Relaxed point defects in Ba4As2Se (Cc)

Each is one defect in a periodic cell, named by the atoms that it adds and removes. Nearby atoms may have rearranged, and its site needn't be the most stable one. Unless it was free, the lattice is the bulk crystal's, which may come from another functional.

One Se vacancy (As20Ba40Se9), relaxed in r2SCAN:
69
Lattice="0 14.1043 0 -9.9931 -7.0521 7.0434 14.997 14.1043 7.0519" pbc="T T T"
Ba -0.685 -0.004 0.933
As 1.256 5.261 1.776
Se -2.479 2.657 2.647
Ba -0.694 10.587 2.61
Ba 4.287 17.634 2.599
Se 2.517 9.715 2.651
Ba 0.743 2.521 3.504
Ba -1.849 6.177 3.511
Ba -4.254 9.587 3.509
Ba 5.734 9.586 3.519
Ba 3.154 13.226 3.51
As -5.018 6.172 4.367
As 4.983 6.176 4.385
As -0.018 13.225 4.39
Ba -3.172 -0.001 4.454
Ba 1.831 7.054 4.454
Ba 6.832 14.123 4.464
As -6.247 1.787 5.298
As -1.257 8.846 5.306
As 8.747 8.859 5.314
As 3.764 15.894 5.294
Ba -8.198 -3.538 6.124
Ba -3.195 3.509 6.13
Ba 1.791 10.561 6.138
Ba 11.794 24.669 6.137
Se -4.982 -2.671 6.174
Se 0.022 4.369 6.16
Se 5.008 11.44 6.175
Ba 6.793 17.635 6.169
Se 10.019 18.498 6.18
Ba -9.345 0.876 7.034
Ba -6.759 4.52 7.036
Ba 3.242 4.524 7.033
Ba -4.366 7.913 6.996
Ba 5.647 7.931 7.037
Ba -1.763 11.598 7.047
Ba 8.229 11.588 7.045
Ba 0.651 14.987 7.033
Ba 10.637 14.988 7.031
Ba 13.234 18.629 7.048
As -2.511 0.873 7.908
As -7.522 7.921 7.901
As 2.487 7.919 7.911
As 7.473 14.973 7.913
As 12.483 22.032 7.914
Ba -5.664 -0.005 7.983
Ba -0.652 7.013 7.963
Ba 4.32 14.102 7.982
Ba 9.326 21.158 7.989
As -3.748 5.267 8.821
As 1.23 12.315 8.826
As 11.242 12.32 8.821
As 6.241 19.374 8.836
Ba -0.696 3.541 9.66
Se 7.517 9.723 9.705
Ba 4.304 10.59 9.656
Se 2.519 16.766 9.695
Ba 9.304 17.635 9.656
Ba 3.156 6.168 10.561
Ba 0.766 9.569 10.555
Ba 8.146 13.226 10.565
Ba -1.833 13.265 10.576
Ba 5.739 16.629 10.568
As -0.015 6.193 11.418
As 4.981 13.233 11.434
Ba 1.83 14.101 11.509
Ba 6.826 21.162 11.509
As 3.742 8.844 12.345
Se 5.019 18.492 13.222
